Relaxed crystal structures

KAlTiO4 (P31c), relaxed in HSE06:
{"group": "P31c", "cell": {"a": 5.401, "c": 9.227}, "sites": [["K", "2a", 0, 0, 0], ["Al", "2b", "1/3", "2/3", 0.1759], ["Ti", "2b", "1/3", "2/3", 0.7922], ["O", "2b", "1/3", "2/3", 0.9863], ["O", "6c", 0.005, 0.3797, 0.2323]]}

SrAlBO4 (P63), relaxed in HSE06:
{"group": "P6_3", "cell": {"a": 4.797, "c": 8.276}, "sites": [["Sr", "2a", 0, 0, 0.25], ["Al", "2b", "1/3", "2/3", 0.0374], ["B", "2b", "1/3", "2/3", 0.4259], ["O", "2b", "1/3", "2/3", 0.2466], ["O", "6c", 0.3784, 0.0369, -0.0203]]}

SrAlBO4 (Cc), relaxed in HSE06:
{"group": "Cc", "cell": {"a": 4.807, "b": 8.365, "c": 8.17, "beta": 89.52}, "sites": [["Sr", "4a", 0, 0.003, 0.27], ["Al", "4a", 0.9824, 0.3377, 0.0555], ["B", "4a", 0.98, 0.3208, 0.4424], ["O", "4a", 0.9195, 0.3147, 0.2643], ["O", "4a", 0.363, 0.0294, 0.0078], ["O", "4a", 0.7828, 0.1894, 0.963], ["O", "4a", 0.8406, 0.8195, 0.0182]]}

BeAlBO4 (Pc), relaxed in HSE06:
{"group": "Pn", "cell": {"a": 5.833, "b": 4.593, "c": 4.465, "beta": 89.95}, "sites": [["B", "2a", 0, 0.8134, 0], ["Al", "2a", 0.2476, 0.3203, -0.0036], ["Be", "2a", 0.75, 0.3134, 0.0005], ["O", "2a", 0.9883, 0.1252, 0.9317], ["O", "2a", 0.2021, 0.6793, 0.861], ["O", "2a", 0.5125, 0.2284, 0.8277], ["O", "2a", 0.7977, 0.6559, 0.8882]]}

BeAlBO4 (P21), relaxed in HSE06:
{"group": "P2_1", "cell": {"a": 5.499, "b": 4.721, "c": 5.114, "beta": 91.97}, "sites": [["Be", "2a", 0.3676, 0, 0.0276], ["Al", "2a", 0.8131, 0.9863, 0.7518], ["B", "2a", 0.2209, 0.0174, 0.5327], ["O", "2a", 0.6071, 0.8355, 0.9585], ["O", "2a", 0.2409, 0.8552, 0.3036], ["O", "2a", 0.1384, 0.912, 0.7739], ["O", "2a", 0.7421, 0.7947, 0.4734]]}

MgAl2O4 (R3m), relaxed in HSE06:
{"group": "R3m", "cell": {"a": 5.684, "c": 14.051}, "sites": [["Mg", "3a", 0, 0, 0], ["Mg", "3a", 0, 0, 0.6231], ["Al", "3a", 0, 0, 0.3816], ["Al", "9b", 0.4954, 0.5046, 0.5025], ["O", "3a", 0, 0, 0.2473], ["O", "3a", 0, 0, 0.7615], ["O", "9b", 0.1602, 0.8398, 0.0924], ["O", "9b", 0.8469, 0.1531, 0.9072]]}
